Relaxed surfaces of GdPSe (Pnma)

Miller indices refer to the conventional cell with roughly a = 17.4 Å, b = 3.8 Å, c = 4.0 Å. A slab's termination, or an adsorbate's site, needn't be the most stable one. Unless it was free, the lattice is the bulk crystal's, which may come from another functional.

A (100) slab (8 Gd, 8 P and 8 Se atoms), relaxed in r2SCAN:
24
Lattice="3.801 0 0 0 7.8984 0 0 0 30.6521" pbc="T T F"
Se 0.95 3.073 7.596
Se 0.95 7.023 7.596
Gd 2.851 1.107 8.594
Gd 2.851 5.056 8.594
P 2.851 3.254 10.88
P 2.851 7.204 10.88
P 0.95 0.706 11.022
P 0.95 4.655 11.022
Gd 0.95 2.836 13.319
Gd 0.95 6.785 13.319
Se 2.851 0.873 14.219
Se 2.851 4.822 14.219
Se 0.95 2.847 16.433
Se 0.95 6.796 16.433
Gd 2.851 0.861 17.333
Gd 2.851 4.81 17.333
P 2.851 2.68 19.631
P 2.851 6.629 19.631
P 0.95 1.28 19.77
P 0.95 5.229 19.77
Gd 0.95 3.08 22.058
Gd 0.95 7.03 22.058
Se 2.851 1.098 23.056
Se 2.851 5.048 23.056

A (111) slab (32 Gd, 32 P and 32 Se atoms), relaxed in r2SCAN with the first 36 atoms held:
96
Lattice="10.9624 0 0 2.6358 17.6976 0 0 0 25.7923" pbc="T T F"
Se 4.229 4.577 10.951
Se 9.71 4.577 10.951
Gd 1.481 5.471 11.083
Gd 6.962 5.471 11.083
P 2.693 16.736 11.359
P 8.174 16.736 11.359
P 5.843 16.54 11.727
P 11.324 16.54 11.727
Gd 4.42 10.108 12.003
Gd 9.901 10.108 12.003
Se 1.671 11.001 12.135
Se 7.152 11.001 12.135
Se 4.412 13.187 12.478
Se 9.893 13.187 12.478
Gd 7.16 14.078 12.625
Gd 12.642 14.078 12.625
P 2.798 7.54 12.691
P 8.279 7.54 12.691
P 5.948 7.615 13.101
P 11.429 7.615 13.101
Gd 1.585 1.077 13.167
Gd 7.067 1.077 13.167
Se 4.334 1.968 13.315
Se 9.815 1.968 13.315
Se 1.593 4.153 13.657
Se 7.075 4.153 13.657
Gd 4.326 5.047 13.789
Gd 9.807 5.047 13.789
P 5.539 16.313 14.065
P 11.02 16.313 14.065
P 3.207 16.116 14.433
P 8.688 16.116 14.433
Gd 1.784 9.684 14.709
Gd 7.265 9.684 14.709
Se 4.516 10.578 14.841
Se 9.998 10.578 14.841
Se 4.222 2.82 7.686
Se 9.703 2.82 7.686
Gd 1.486 2.019 7.954
Gd 6.967 2.019 7.954
Se 1.474 5.242 8.068
Se 6.955 5.242 8.068
P 5.248 8.736 8.134
P 10.729 8.736 8.134
Gd 4.206 5.78 8.454
Gd 9.687 5.78 8.454
Se 4.342 10.861 8.665
Se 9.823 10.861 8.665
P 5.103 17.228 8.707
P 10.585 17.228 8.707
P 2.94 17.031 9.076
P 8.421 17.031 9.076
Gd 1.612 10.557 9.404
Gd 7.094 10.557 9.404
Se 7.15 13.495 9.575
Se 12.632 13.495 9.575
Gd 4.389 14.74 9.885
Gd 9.87 14.74 9.885
P 5.295 7.969 10.18
P 10.776 7.969 10.18
Gd 4.196 1.448 10.413
Gd 9.677 1.448 10.413
P 3.037 8.018 10.486
P 8.518 8.018 10.486
Se 1.479 2.475 10.65
Se 6.96 2.475 10.65
Se 7.267 12.68 15.143
Se 12.748 12.68 15.143
P 5.709 7.136 15.306
P 11.191 7.136 15.306
Gd 4.55 13.706 15.38
Gd 10.031 13.706 15.38
P 3.451 7.186 15.613
P 8.932 7.186 15.613
Gd 4.357 0.415 15.907
Gd 9.838 0.415 15.907
Se 1.595 1.66 16.217
Se 7.076 1.66 16.217
Gd 1.652 4.597 16.388
Gd 7.133 4.597 16.388
P 2.96 15.821 16.716
P 8.441 15.821 16.716
Se 4.404 4.294 17.128
Se 9.885 4.294 17.128
P 6.278 15.625 17.084
P 11.759 15.625 17.084
Gd 4.539 9.377 17.338
Gd 10.02 9.377 17.338
P 3.497 6.419 17.658
P 8.978 6.419 17.658
Se 1.79 9.913 17.724
Se 7.271 9.913 17.724
Gd 7.262 13.137 17.839
Gd 12.743 13.137 17.839
Se 4.526 12.336 18.107
Se 10.007 12.336 18.107

A (211) slab (32 Gd, 32 P and 32 Se atoms), relaxed in r2SCAN with the first 48 atoms held:
96
Lattice="10.9624 0 0 5.2717 18.3222 0 0 0 24.6039" pbc="T T F"
Gd 6.857 18.149 10.303
Gd 12.338 18.149 10.303
Gd 4.42 8.93 10.486
Gd 9.901 8.93 10.486
Se 4.334 0.686 10.581
Se 9.815 0.686 10.581
Se 7.152 9.795 10.748
Se 12.633 9.795 10.748
P 2.798 6.289 10.787
P 8.279 6.289 10.787
P 8.174 15.581 10.828
P 13.656 15.581 10.828
Se 1.593 2.797 11.242
Se 7.075 2.797 11.242
P 5.948 6.302 11.204
P 11.429 6.302 11.204
P 5.843 15.332 11.163
P 11.324 15.332 11.163
Se 4.412 11.906 11.41
Se 9.893 11.906 11.41
Gd 4.326 3.661 11.505
Gd 9.807 3.661 11.505
Gd 7.16 12.765 11.687
Gd 12.642 12.765 11.687
Gd 9.702 17.33 12.917
Gd 15.184 17.33 12.917
Gd 7.265 8.112 13.099
Gd 12.746 8.112 13.099
Se 6.97 18.189 13.194
Se 12.451 18.189 13.194
P 5.643 5.47 13.4
P 11.125 5.47 13.4
Se 4.516 8.976 13.362
Se 9.998 8.976 13.362
P 5.539 14.763 13.441
P 11.02 14.763 13.441
P 3.312 5.484 13.817
P 8.793 5.484 13.817
P 8.688 14.514 13.776
P 14.17 14.514 13.776
Se 4.439 1.978 13.856
Se 9.92 1.978 13.856
Se 7.257 11.087 14.023
Se 12.738 11.087 14.023
Gd 1.69 2.843 14.118
Gd 7.171 2.843 14.118
Gd 4.525 11.947 14.3
Gd 10.006 11.947 14.3
Se 1.598 1.283 7.643
Se 7.079 1.283 7.643
Se 4.402 10.453 7.765
Se 9.884 10.453 7.765
Gd 4.34 0.647 7.897
Gd 9.821 0.647 7.897
Gd 7.146 9.789 8.057
Gd 12.627 9.789 8.057
Se 4.336 3.531 8.467
Se 9.817 3.531 8.467
Se 7.118 12.632 8.649
Se 12.599 12.632 8.649
P 3.236 7.014 8.723
P 8.717 7.014 8.723
P 8.608 16.06 8.689
P 14.089 16.06 8.689
Gd 1.592 4.355 8.887
Gd 7.073 4.355 8.887
P 5.483 6.917 8.876
P 10.964 6.917 8.876
P 5.329 16.086 8.869
P 10.81 16.086 8.869
Gd 4.372 13.402 8.991
Gd 9.853 13.402 8.991
Gd 7.01 16.693 15.612
Gd 12.492 16.693 15.612
P 6.109 4.856 15.728
P 11.59 4.856 15.728
Gd 4.517 7.418 15.717
Gd 9.999 7.418 15.717
P 6.052 14.009 15.734
P 11.534 14.009 15.734
P 2.875 4.759 15.881
P 8.356 4.759 15.881
P 8.254 14.035 15.914
P 13.736 14.035 15.914
Se 9.746 17.462 15.955
Se 15.227 17.462 15.955
Se 7.254 8.242 16.137
Se 12.735 8.242 16.137
Gd 4.443 1.981 16.546
Gd 9.924 1.981 16.546
Gd 7.252 11.125 16.707
Gd 12.734 11.125 16.707
Se 1.706 1.319 16.839
Se 7.187 1.319 16.839
Se 4.513 10.49 16.961
Se 9.994 10.49 16.961

A (111) slab (32 Gd, 32 P and 32 Se atoms), relaxed in r2SCAN with the first 36 atoms held:
96
Lattice="10.9624 0 0 2.6358 17.6976 0 0 0 25.8348" pbc="T T F"
Se 4.621 12.339 11.146
Se 10.102 12.339 11.146
Gd 7.37 13.231 11.294
Gd 12.851 13.231 11.294
P 3.008 6.692 11.359
P 8.489 6.692 11.359
Gd 1.795 0.229 11.836
Gd 7.276 0.229 11.836
P 6.157 6.767 11.77
P 11.638 6.767 11.77
Se 4.544 1.12 11.983
Se 10.025 1.12 11.983
Se 1.803 3.306 12.325
Se 7.284 3.306 12.325
Gd 4.536 4.199 12.458
Gd 10.017 4.199 12.458
P 5.748 15.465 12.734
P 11.229 15.465 12.734
P 3.417 15.268 13.101
P 8.898 15.268 13.101
Gd 1.993 8.837 13.377
Gd 7.475 8.837 13.377
Se 4.726 9.73 13.509
Se 10.207 9.73 13.509
Se 1.985 11.916 13.852
Se 7.467 11.916 13.852
Gd 4.734 12.807 13.999
Gd 10.215 12.807 13.999
P 5.853 6.269 14.065
P 11.334 6.269 14.065
P 3.521 6.344 14.475
P 9.003 6.344 14.475
Gd 7.276 17.503 14.541
Gd 12.757 17.503 14.541
Se 1.908 0.697 14.689
Se 7.389 0.697 14.689
Se 4.592 10.493 7.842
Se 10.074 10.493 7.842
P 2.913 15.998 8.035
P 8.394 15.998 8.035
Gd 1.86 9.773 8.203
Gd 7.341 9.773 8.203
Se 7.287 12.776 8.277
Se 12.768 12.776 8.277
Gd 4.535 13.587 8.654
Gd 10.016 13.587 8.654
Se 1.819 1.449 9.06
Se 7.3 1.449 9.06
Gd 4.553 0.716 9.221
Gd 10.034 0.716 9.221
P 3.446 7.181 9.224
P 8.927 7.181 9.224
P 5.691 7.11 9.382
P 11.172 7.11 9.382
Se 4.551 3.702 9.486
Se 10.032 3.702 9.486
Gd 1.803 4.524 9.764
Gd 7.284 4.524 9.764
P 2.804 15.805 10.174
P 8.285 15.805 10.174
P 6.004 15.687 10.458
P 11.485 15.687 10.458
Gd 4.625 9.338 10.7
Gd 10.106 9.338 10.7
Se 1.887 10.227 10.867
Se 7.368 10.227 10.867
Se 4.64 2.81 14.968
Se 10.122 2.81 14.968
Gd 1.903 3.698 15.134
Gd 7.384 3.698 15.134
P 3.161 15.046 15.378
P 8.642 15.046 15.378
P 6.361 14.929 15.667
P 11.843 14.929 15.667
Gd 4.725 8.512 16.07
Gd 10.206 8.512 16.07
Se 1.977 9.333 16.349
Se 7.458 9.333 16.349
P 6.317 5.926 16.453
P 11.798 5.926 16.453
P 3.081 5.855 16.611
P 8.562 5.855 16.611
Gd 1.977 12.319 16.614
Gd 7.458 12.319 16.614
Se 4.709 11.585 16.77
Se 10.191 11.585 16.77
Gd 4.635 17.147 17.181
Gd 10.116 17.147 17.181
Se 4.729 0.266 17.55
Se 10.21 0.266 17.55
Gd 4.669 3.271 17.63
Gd 10.15 3.271 17.63
P 6.25 14.727 17.804
P 11.731 14.727 17.804
Se 1.937 2.547 17.991
Se 7.418 2.547 17.991

A (011) slab (32 Gd, 32 P and 32 Se atoms), relaxed in r2SCAN with the first 32 atoms held:
96
Lattice="10.9624 0 0 0 17.4844 0 0 0 26.1589" pbc="T T F"
P 2.903 0.069 11.513
P 8.384 0.069 11.513
P 0.162 8.674 11.513
P 5.643 8.674 11.513
P 3.312 8.811 11.907
P 8.793 8.811 11.907
P 0.571 17.416 11.907
P 6.052 17.416 11.907
Gd 4.431 2.362 12.984
Gd 9.912 2.362 12.984
Se 1.698 3.265 12.992
Se 7.179 3.265 12.992
Se 4.439 5.477 12.992
Se 9.92 5.477 12.992
Gd 1.69 6.38 12.984
Gd 7.171 6.38 12.984
Gd 4.629 11.104 13.175
Gd 10.111 11.104 13.175
Se 1.881 12.007 13.167
Se 7.362 12.007 13.167
Se 4.621 14.219 13.167
Se 10.102 14.219 13.167
Gd 1.889 15.123 13.175
Gd 7.37 15.123 13.175
P 0.267 0.069 14.252
P 5.748 0.069 14.252
P 3.008 8.674 14.252
P 8.489 8.674 14.252
P 0.676 8.811 14.646
P 6.157 8.811 14.646
P 3.417 17.416 14.646
P 8.898 17.416 14.646
Se 1.822 11.932 7.48
Se 7.303 11.932 7.48
Se 4.564 14.293 7.481
Se 10.045 14.293 7.481
Gd 4.562 11.246 7.927
Gd 10.043 11.246 7.927
Gd 1.824 14.978 7.925
Gd 7.305 14.978 7.925
P 0.617 8.836 9.322
P 6.098 8.836 9.322
P 3.357 17.392 9.322
P 8.838 17.392 9.322
P 2.859 8.77 9.486
P 8.34 8.77 9.486
P 0.118 17.458 9.487
P 5.599 17.458 9.487
Se 4.434 3.286 10.122
Se 9.915 3.286 10.122
Se 1.692 5.457 10.122
Se 7.173 5.457 10.122
Gd 1.69 2.465 10.275
Gd 7.171 2.465 10.275
Gd 4.429 6.278 10.275
Gd 9.91 6.278 10.275
Gd 1.818 11.157 10.477
Gd 7.299 11.157 10.477
Se 4.56 12.06 10.475
Se 10.041 12.06 10.475
Se 1.82 14.166 10.474
Se 7.301 14.166 10.474
Gd 4.559 15.071 10.477
Gd 10.04 15.071 10.477
Gd 1.761 2.415 15.682
Gd 7.242 2.415 15.682
Se 4.5 3.318 15.684
Se 9.981 3.318 15.684
Se 1.759 5.424 15.685
Se 7.24 5.424 15.685
Gd 4.501 6.329 15.682
Gd 9.982 6.329 15.682
Gd 1.889 11.207 15.884
Gd 7.37 11.207 15.884
Gd 4.631 15.021 15.884
Gd 10.112 15.021 15.884
Se 4.626 12.028 16.037
Se 10.107 12.028 16.037
Se 1.887 14.2 16.037
Se 7.368 14.2 16.037
P 0.72 0.028 16.673
P 6.201 0.028 16.673
P 3.461 8.716 16.672
P 8.942 8.716 16.672
P 2.962 0.094 16.837
P 8.443 0.094 16.837
P 0.222 8.65 16.837
P 5.703 8.65 16.837
Gd 4.498 2.504 18.232
Gd 9.979 2.504 18.232
Gd 1.755 6.236 18.234
Gd 7.236 6.236 18.234
Se 1.757 3.19 18.679
Se 7.238 3.19 18.679
Se 4.496 5.55 18.678
Se 9.977 5.55 18.678

A (311) slab (40 Gd, 40 P and 40 Se atoms), relaxed in r2SCAN with the first 48 atoms held:
120
Lattice="10.9624 0 0 -3.0549 19.3185 0 0 0 27.0838" pbc="T T F"
Gd 1.376 16.838 11.315
Gd 6.857 16.838 11.315
P 2.693 14.223 11.488
P 8.174 14.223 11.488
Se -1.07 10.503 11.567
Se 4.412 10.503 11.567
Se -1.357 17.652 11.706
Se 4.124 17.652 11.706
P 0.362 13.932 11.786
P 5.843 13.932 11.786
Gd 1.679 11.317 11.958
Gd 7.16 11.317 11.958
Se 4.439 0.336 12.647
Se 9.92 0.336 12.647
P 0.162 3.857 12.668
P 5.643 3.857 12.668
Gd 1.784 6.515 12.727
Gd 7.265 6.515 12.727
Gd 1.69 1.157 13.024
Gd 7.171 1.157 13.024
P 3.312 3.814 13.083
P 8.793 3.814 13.083
Se -0.965 7.336 13.105
Se 4.516 7.336 13.105
Gd -1.26 15.673 13.794
Gd 4.221 15.673 13.794
Se 1.776 9.338 14.045
Se 7.257 9.338 14.045
P 0.057 13.059 13.966
P 5.539 13.059 13.966
Se 1.489 16.487 14.185
Se 6.97 16.487 14.185
P 3.207 12.767 14.264
P 8.688 12.767 14.264
Gd -0.957 10.152 14.437
Gd 4.525 10.152 14.437
P 3.008 2.693 15.147
P 8.489 2.693 15.147
Se -1.252 18.49 15.126
Se 4.229 18.49 15.126
Gd 4.629 5.35 15.206
Gd 10.111 5.35 15.206
Gd 1.481 19.31 15.503
Gd 6.962 19.31 15.503
P 0.676 2.65 15.562
P 6.157 2.65 15.562
Se 1.881 6.171 15.583
Se 7.362 6.171 15.583
Se 4.432 2.787 7.529
Se 9.913 2.787 7.529
Se -1.064 9.767 7.823
Se 4.417 9.767 7.823
Gd 1.685 3.651 8.03
Gd 7.166 3.651 8.03
Gd 1.681 9.005 8.008
Gd 7.162 9.005 8.008
P 0.066 6.24 8.184
P 3.31 6.233 8.237
P 5.547 6.24 8.184
P 8.792 6.233 8.237
P -0.621 15.196 8.808
P 4.861 15.196 8.808
Se 1.654 11.749 8.969
Se 7.135 11.749 8.969
Gd -1.412 17.959 8.974
Gd 4.069 17.959 8.974
Se 1.337 18.592 8.962
Se 6.818 18.592 8.962
Gd -1.09 12.431 9.437
Gd 4.391 12.431 9.437
P 2.852 15.185 9.475
P 8.333 15.185 9.475
Se 1.693 1.526 9.998
Se 7.174 1.526 9.998
P 2.841 5.149 10.172
P 8.322 5.149 10.172
P 0.536 5.173 10.156
P 6.018 5.173 10.156
Gd -1.027 7.838 10.283
Gd 4.455 7.838 10.283
Gd 4.44 2.345 10.371
Gd 9.921 2.345 10.371
Se 1.708 8.584 10.704
Se 7.19 8.584 10.704
P 2.887 11.877 16.392
P 8.368 11.877 16.392
Gd 1.552 14.563 16.441
Gd 7.033 14.563 16.441
Se -0.843 8.124 16.463
Se 4.638 8.124 16.463
P 0.594 11.656 16.593
P 6.075 11.656 16.593
Se -1.195 15.366 16.828
Se 4.286 15.366 16.828
Gd 1.924 8.965 16.917
Gd 7.405 8.965 16.917
P 3.507 1.758 17.442
P 8.988 1.758 17.442
P 0.227 1.641 17.539
P 5.708 1.641 17.539
Gd 1.886 4.306 17.706
Gd 7.368 4.306 17.706
Gd -1.248 18.232 17.808
Gd 4.233 18.232 17.808
Se 1.498 17.488 17.9
Se 6.979 17.488 17.9
Se 4.63 4.976 18.186
Se 10.112 4.976 18.186
P 0.382 10.627 18.643
P 5.863 10.627 18.643
Gd -1.14 13.116 18.696
Gd 4.341 13.116 18.696
Gd -0.796 7.702 19.177
Gd 4.685 7.702 19.177
P 3.822 10.435 19.228
P 9.303 10.435 19.228
Se 1.926 7.055 19.297
Se 7.407 7.055 19.297
Se 1.601 13.904 19.287
Se 7.082 13.904 19.287

A (223) slab (40 Gd, 40 P and 40 Se atoms, net moment 0.8 μB), relaxed in r2SCAN with the first 52 atoms held:
120
Lattice="13.8713 0 0 3.1246 17.6179 0 0 0 28.2088" pbc="T T F"
P 7.565 8.018 11.928
Se 11.724 13.467 11.927
Se 5.769 2.422 11.986
P 9.928 7.872 11.985
Se 14.411 11.206 12.192
Gd 8.449 1.46 12.403
Gd 5.762 5.515 12.359
P 4.878 16.624 12.448
P 7.241 16.751 12.539
Gd 3.233 10.242 12.628
Gd 14.417 14.296 12.584
Se 8.455 4.551 12.795
P 12.938 7.885 13.002
Se 3.226 13.335 13.001
Se 11.142 2.289 13.06
P 1.43 7.739 13.059
Se 5.913 11.073 13.266
Gd 11.136 5.382 13.433
Gd 13.822 1.328 13.477
P 10.251 16.491 13.522
P 12.615 16.618 13.613
Gd 8.606 10.109 13.702
Gd 5.919 14.163 13.658
Se 13.829 4.418 13.869
Se 2.644 2.156 14.134
P 6.803 7.606 14.133
P 4.44 7.752 14.076
Se 8.599 13.202 14.075
Se 11.286 10.94 14.34
Gd 2.638 5.249 14.507
Gd 5.324 1.195 14.551
P 15.625 16.358 14.596
Gd 11.293 14.03 14.732
P 4.117 16.485 14.687
Gd 13.979 9.976 14.775
Se 5.331 4.285 14.943
P 9.813 7.619 15.15
Se 13.973 13.069 15.149
Se 8.017 2.023 15.208
P 12.177 7.473 15.207
Se 2.788 10.807 15.414
Gd 10.698 1.062 15.625
Gd 8.011 5.116 15.581
P 7.127 16.225 15.67
Gd 5.481 9.843 15.849
Gd 2.795 13.897 15.806
P 9.49 16.352 15.761
Se 10.704 4.152 16.016
P 15.187 7.486 16.224
Se 5.475 12.936 16.223
Se 13.391 1.89 16.282
P 3.679 7.34 16.281
Se 12.124 2.957 7.505
Gd 12.209 5.702 8.218
Gd 0.864 2.221 8.278
Se 1.003 5.347 8.375
Se 3.628 2.779 8.545
P 4.758 8.819 9.199
Gd 3.603 5.952 9.307
P 4.587 17.245 9.287
Gd 6.207 1.911 9.364
Se 6.278 5.107 9.389
P 16.268 17.003 9.373
P 12.482 8.273 9.571
Se 3.811 10.898 9.628
Se 8.905 2.608 9.661
P 10.414 7.921 9.771
Gd 11.564 1.754 10.21
Gd 8.856 5.554 10.312
P 7.939 16.939 10.379
Gd 3.887 14.859 10.496
P 10.086 16.974 10.462
Gd 6.478 10.656 10.587
Se 11.62 4.722 10.672
Se 6.378 13.615 10.696
Se 14.261 2.641 10.936
Se 9.168 11.348 10.923
P 2.146 8.133 10.971
P 4.397 7.95 11.189
Gd 3.044 1.554 11.268
Gd 14.306 5.692 11.331
P 13.397 16.712 11.411
Gd 9.085 14.419 11.498
Gd 11.791 10.395 11.57
P 15.667 16.908 11.604
Se 3.1 4.624 11.715
Se 8.143 10.734 16.494
Gd 13.323 4.962 16.639
P 12.573 16.068 16.605
Gd 2.159 0.94 16.711
P 14.842 16.263 16.797
Gd 10.809 9.665 16.877
Gd 8.2 13.804 16.941
P 6.847 7.408 17.02
P 9.098 7.224 17.239
Se 2.074 4.009 17.288
Se 10.854 12.718 17.274
Se 4.867 1.741 17.512
Se 13.494 10.636 17.535
Gd 4.764 4.698 17.622
Gd 7.357 0.499 17.713
P 4.28 16.002 17.744
P 6.427 16.038 17.829
Gd 2.386 9.804 17.897
Gd 13.552 13.604 17.999
P 14.699 7.437 18.437
Se 2.339 12.75 18.549
Se 7.431 4.459 18.58
P 12.629 7.089 18.634
Se 4.964 10.25 18.82
Gd 5.037 13.449 18.844
P 11.971 15.973 18.836
Gd 7.64 9.406 18.901
P 9.78 15.732 18.922
P 6.485 6.538 19.009
Se 7.616 12.58 19.663
Se 10.24 10.014 19.834
Gd 10.38 13.14 19.931
Gd 12.905 9.659 19.99
Se 12.991 12.402 20.704

A (421) slab (32 Gd, 32 P and 32 Se atoms, net moment 2 μB), relaxed in r2SCAN with the first 42 atoms held:
96
Lattice="8.7654 0 0 3.2965 18.7784 0 0 0 29.2483" pbc="T T F"
Gd 1.44 2.995 12.011
P 8.294 5.466 11.991
Gd 3.336 12.341 12.122
P 10.454 14.765 12.22
Se 7.612 1.84 12.483
Se 8.305 18.246 12.474
Se 6.885 8.817 12.576
Se 9.488 11.189 12.585
P 7.339 14.671 12.839
Gd 5.691 17.095 12.937
Gd 4.291 7.662 13.048
P 6.202 5.192 13.068
Gd 4.998 2.371 13.605
P 3.087 4.841 13.586
Gd 6.895 11.716 13.717
P 5.247 14.14 13.815
Se 2.405 1.215 14.078
Se 3.098 17.622 14.068
Se 1.678 8.192 14.17
Se 4.281 10.565 14.18
P 10.898 14.046 14.433
Gd 9.25 16.47 14.531
Gd 7.85 7.037 14.643
P 0.995 4.567 14.662
Gd 8.557 1.746 15.2
P 6.646 4.216 15.18
Gd 10.453 11.091 15.311
P 8.806 13.516 15.409
Se 5.963 0.591 15.672
Se 6.657 16.997 15.663
Se 5.236 7.568 15.765
Se 7.84 9.94 15.775
P 5.691 13.421 16.028
Gd 4.043 15.845 16.126
Gd 2.643 6.413 16.237
P 4.554 3.942 16.257
Gd 3.35 1.121 16.794
P 1.439 3.592 16.775
Gd 5.247 10.467 16.906
P 3.599 12.891 17.004
Se 10.215 16.372 17.257
Se 4.053 18.744 17.267
Se 3.314 1.641 7.506
Se 5.135 10.887 7.534
Gd 0.797 0.881 8.333
Gd 2.707 9.838 8.393
P 4.312 6.916 8.509
P 5.38 16.287 8.588
Gd 3.263 4.294 8.938
Se 8.776 9.496 8.934
Gd 4.858 13.407 8.881
Se 6.841 0.735 9.009
Se 9.36 3.525 9.144
Se 2.273 12.517 9.284
P 3.36 15.918 9.271
P 8.702 15.864 9.575
Gd 7.498 18.526 9.615
Gd 6.057 8.983 9.703
P 7.414 6.273 10.105
P 6.667 15.607 10.314
Gd 6.783 3.569 10.426
P 5.062 6.172 10.422
Gd 8.608 13.21 10.596
Se 1.52 0.181 10.859
Se 4.165 2.489 10.863
Se 6.051 11.846 10.887
Se 3.391 9.467 10.997
Gd 10.879 17.759 11.278
Gd 9.465 8.243 11.433
P 3.761 15.214 11.37
P 2.596 5.735 11.606
Se 2.565 9.261 17.329
Se 8.747 6.878 17.421
Gd 7.581 14.989 17.629
Gd 6.128 5.807 17.811
P 8.154 3.328 17.859
P 9.507 12.642 18.067
P 5.072 3.006 18.209
Gd 6.91 0.495 18.506
Gd 8.673 9.615 18.64
P 7.454 12.321 18.638
Se 5.147 15.671 18.943
Se 3.614 6.211 19.03
P 4.036 12.203 19.093
Se 7.552 18.28 19.14
Se 6.058 8.699 19.182
P 3.125 2.839 19.309
Gd 11.337 14.746 19.346
Gd 1.1 5.112 19.431
P 8.74 2.458 19.748
P 10.743 11.835 19.772
Gd 3.34 8.896 19.914
Gd 4.752 18.418 19.901
P 3.766 1.256 20.634
Se 11.059 17.34 20.647
Se 9.672 7.834 20.749

A (421) slab (32 Gd, 32 P and 32 Se atoms), relaxed in r2SCAN with the first 36 atoms held:
96
Lattice="8.7654 0 0 3.2965 18.7784 0 0 0 28.248" pbc="T T F"
Gd 1.44 2.995 12.011
P 8.294 5.466 11.991
Gd 3.336 12.341 12.122
P 10.454 14.765 12.22
Se 7.612 1.84 12.483
Se 8.305 18.246 12.474
Se 6.885 8.817 12.576
Se 9.488 11.189 12.585
P 7.339 14.671 12.839
Gd 5.691 17.095 12.937
Gd 4.291 7.662 13.048
P 6.202 5.192 13.068
Gd 4.998 2.371 13.605
P 3.087 4.841 13.586
Gd 6.895 11.716 13.717
P 5.247 14.14 13.815
Se 2.405 1.215 14.078
Se 3.098 17.622 14.068
Se 1.678 8.192 14.17
Se 4.281 10.565 14.18
P 10.898 14.046 14.433
Gd 9.25 16.47 14.531
Gd 7.85 7.037 14.643
P 0.995 4.567 14.662
Gd 8.557 1.746 15.2
P 6.646 4.216 15.18
Gd 10.453 11.091 15.311
P 8.806 13.516 15.409
Se 5.963 0.591 15.672
Se 6.657 16.997 15.663
Se 5.236 7.568 15.765
Se 7.84 9.94 15.775
P 5.691 13.421 16.028
Gd 4.043 15.845 16.126
Gd 2.643 6.413 16.237
P 4.554 3.942 16.257
Se 4.93 10.332 7.324
Se 3.214 1.48 7.455
Gd 0.695 0.814 8.294
P 4.305 6.881 8.384
Gd 2.488 9.371 8.419
Gd 4.847 12.791 8.536
Gd 3.057 4.271 8.79
P 5.782 15.557 8.862
Se 6.788 0.574 8.979
Se 8.571 10.073 9.128
Se 9.207 3.345 9.175
Se 2.32 12.362 9.246
P 1.317 6.63 9.306
P 3.665 15.559 9.307
Gd 7.491 18.516 9.643
Gd 6.009 8.842 9.694
P 8.917 15.816 9.762
P 7.957 6.426 9.986
P 4.595 6.084 10.373
Gd 6.705 3.688 10.473
Gd 8.652 13 10.526
P 6.978 15.756 10.7
Se 1.491 0.053 10.776
Se 4.115 2.497 10.807
Se 5.979 11.868 10.845
Se 3.415 9.465 10.998
P 2.432 5.816 11.208
Gd 10.87 17.693 11.287
Gd 9.471 8.396 11.466
P 3.763 15.202 11.468
Gd 3.38 1.004 16.816
P 3.579 12.991 16.859
Gd 5.261 10.482 16.965
P 1.705 3.602 17.153
Se 3.966 18.702 17.239
Se 2.551 9.264 17.318
Se 10.158 16.349 17.316
Se 8.725 6.882 17.453
Gd 7.506 15.161 17.724
Gd 6.091 5.788 17.813
P 8.349 3.281 17.948
P 9.314 12.836 18.019
P 4.915 2.997 18.265
Gd 6.795 0.356 18.569
Gd 8.646 9.673 18.644
P 7.345 12.33 18.661
Se 5.033 15.682 18.945
P 2.812 2.824 18.987
P 3.946 12.265 19.004
Se 3.606 6.262 19.09
Se 7.522 18.059 19.115
Se 6.047 8.711 19.208
Gd 11.25 14.756 19.36
Gd 1.081 5.261 19.524
P 10.655 11.853 19.586
Gd 4.796 18.45 19.828
P 8.601 2.389 19.859
Gd 3.325 8.977 19.906
Se 11.125 17.369 20.694
Se 9.663 7.94 20.801
